Relaxed structures from a DFT study of the 180° domain wall on (10-10) in wurtzite Al0.926Ca0.037Si0.037N

They can include metastable forms and reference structures, such as a clean host or a free molecule. Learned potentials proposed many of the starting structures, and made any amorphous part.

The alloy with the wall at one place (100 Al, 4 Ca, 108 N and 4 Si atoms), relaxed in r2SCAN+rVV10:
216
Lattice="9.9794 0 0 0 9.3687 0 0.0375 1.5802 24.3996" pbc="T T T"
N 7.706 2.265 0.948
N 2.742 5.347 0.853
Al 4.68 5.354 0.931
N 7.681 5.378 0.934
N 7.497 8.511 0.875
Ca 9.835 8.514 0.944
N 2.758 2.294 0.955
Al 4.661 2.283 0.957
Al 9.631 2.288 0.977
Al 9.613 5.358 0.97
N 2.671 8.523 1.009
Al 4.703 8.525 0.98
Al 7.111 0.696 1.803
N 5.205 0.757 1.821
N 0.241 3.828 1.825
Al 2.107 3.803 1.8
N 5.24 3.831 1.845
Al 7.145 3.82 1.826
N 5.197 6.893 1.778
Al 7.104 6.953 1.791
Al 2.179 0.781 1.874
Al 2.179 6.895 1.858
N 0.37 0.976 1.999
N 0.369 6.669 1.979
Al 4.691 0.724 3.612
N 7.776 0.734 3.61
N 7.764 3.816 3.628
Al 9.666 3.838 3.636
Al 4.68 6.933 3.587
N 7.755 6.912 3.595
Al 9.659 0.743 3.658
N 2.747 0.799 3.736
N 2.717 3.738 3.678
Al 4.672 3.815 3.652
N 2.779 6.929 3.658
Al 9.647 6.881 3.653
N 5.357 8.509 4.215
N 5.266 2.268 4.54
Al 7.168 2.261 4.523
N 5.241 5.377 4.537
Al 7.162 5.382 4.525
N 0.208 8.502 4.499
Al 2.103 8.494 4.544
Al 7.195 8.505 4.459
N 0.382 2.293 4.596
Si 2.159 2.267 4.552
N 0.274 5.351 4.596
Al 2.159 5.39 4.574
N 2.73 2.269 6.241
Al 4.693 2.286 6.347
N 7.785 2.281 6.305
N 7.762 5.361 6.317
N 2.484 8.499 6.342
Ca 4.728 8.493 6.32
N 7.701 8.503 6.323
Al 9.653 8.498 6.335
Al 9.659 2.286 6.373
N 2.76 5.388 6.36
Al 4.678 5.362 6.369
Al 9.641 5.362 6.364
Al 2.105 0.688 7.224
Al 7.187 0.737 7.246
Al 2.172 3.838 7.244
N 5.239 3.815 7.238
Al 7.142 3.82 7.21
N 0.213 0.722 7.252
N 0.285 3.821 7.267
N 0.211 6.921 7.262
Al 2.112 6.942 7.257
Al 7.186 6.902 7.261
N 5.351 0.937 7.375
N 5.359 6.704 7.398
N 2.763 0.713 9.016
Al 9.646 0.702 9.049
N 2.772 3.805 9.045
Al 4.683 3.822 9.045
N 7.744 3.817 9.002
Al 9.648 3.823 9.042
Al 4.686 0.741 9.061
N 7.766 0.698 9.056
N 2.761 6.947 9.067
Al 4.684 6.9 9.08
N 7.771 6.944 9.07
Al 9.653 6.937 9.058
N 0.281 2.264 9.936
Al 2.169 2.25 9.921
Al 7.151 2.269 9.909
N 0.28 5.37 9.939
Al 2.177 5.375 9.941
Al 7.149 5.368 9.913
N 0.288 8.512 9.932
Al 2.18 8.525 9.916
N 5.247 8.511 9.949
Al 7.164 8.506 9.932
N 5.245 2.284 9.991
N 5.251 5.352 9.995
N 7.774 2.281 11.679
Al 9.66 2.279 11.714
N 7.755 5.345 11.685
N 2.773 5.366 11.746
Al 9.651 5.375 11.724
N 7.773 8.511 11.739
Al 9.673 8.489 11.717
N 2.74 2.176 11.785
Al 4.694 2.26 11.762
Al 4.684 5.369 11.771
Al 4.707 8.523 11.752
N 2.754 8.609 11.785
N 0.269 3.813 12.636
Al 7.179 3.812 12.632
N 0.315 6.942 12.582
Al 2.189 6.938 12.631
Al 7.169 6.899 12.591
N 5.245 6.955 12.641
N 0.404 10.072 12.589
Si 2.173 10.075 12.61
N 5.277 10.079 12.638
Al 7.182 10.108 12.588
Al 2.161 3.822 12.655
N 5.265 3.803 12.655
N 7.887 0.944 14.257
N 7.867 6.683 14.259
N 2.712 10.089 14.306
N 2.788 3.81 14.433
Al 4.68 3.814 14.444
Al 9.637 3.816 14.443
N 2.745 6.938 14.429
Al 9.688 6.871 14.374
Al 4.674 10.073 14.43
Al 9.701 10.128 14.394
N 7.756 3.796 14.456
Al 4.658 6.968 14.476
N 0.29 2.275 15.314
Al 2.18 2.282 15.312
N 5.244 2.254 15.336
Al 7.175 2.256 15.29
N 0.294 5.354 15.285
Al 2.194 5.367 15.311
N 5.258 5.368 15.258
Al 7.175 5.35 15.273
N 0.188 8.507 15.268
Al 2.181 8.505 15.292
N 5.088 8.554 15.332
Ca 7.421 8.496 15.354
Al 5.307 5.396 17.132
Al 5.306 2.244 17.221
Al 0.324 2.275 17.194
N 2.253 2.256 17.204
Al 0.34 5.37 17.163
N 2.239 5.354 17.192
N 7.253 5.408 17.189
Al 0.312 8.515 17.173
Al 5.267 8.539 17.177
N 2.195 8.564 17.177
N 7.268 2.154 17.267
N 7.177 8.587 17.567
N 4.612 6.946 17.758
N 9.773 6.941 18.021
Al 2.805 6.953 18
Al 2.86 3.829 18.073
N 4.763 3.829 18.063
Al 7.823 3.841 18.081
N 9.711 3.829 18.052
Al 7.886 6.938 18.143
Al 2.83 10.077 18.089
N 4.705 10.086 18.108
N 9.602 10.076 18.071
Si 7.806 10.066 18.162
Ca 5.322 6.976 19.847
Al 0.369 3.836 19.853
N 2.249 3.822 19.87
Al 5.334 3.821 19.904
N 7.25 3.853 19.879
Al 0.34 6.936 19.861
N 7.556 6.923 19.942
N 2.291 6.961 19.868
Al 0.333 10.096 19.9
N 2.209 10.099 19.882
Al 5.316 10.117 19.912
N 7.286 10.117 19.861
N 9.733 2.312 20.72
N 9.815 8.509 20.745
Al 2.865 2.277 20.774
N 4.758 2.283 20.785
Al 7.846 2.316 20.789
Al 2.831 5.378 20.783
Al 7.915 5.373 20.815
N 9.831 5.361 20.812
Al 2.819 8.545 20.791
Al 7.913 8.505 20.795
N 4.648 5.181 20.911
N 4.636 8.763 20.923
Al 0.346 2.289 22.523
N 2.259 2.285 22.587
Al 5.336 2.284 22.598
N 7.222 2.297 22.564
Al 5.347 5.343 22.586
Al 0.359 5.408 22.63
N 7.242 5.394 22.602
Al 0.344 8.498 22.559
N 7.205 8.509 22.563
Al 5.32 8.588 22.607
N 2.276 5.496 22.68
N 2.272 8.423 22.693
N 9.676 10.082 23.158
N 4.678 6.954 23.415
Al 7.825 6.968 23.45
Al 7.812 10.088 23.425
Al 2.87 3.84 23.48
N 4.779 3.83 23.5
Al 7.831 3.829 23.471
N 9.769 3.831 23.468
Si 2.89 6.954 23.474
N 9.733 6.965 23.463
Al 2.848 10.097 23.507
N 4.742 10.117 23.514
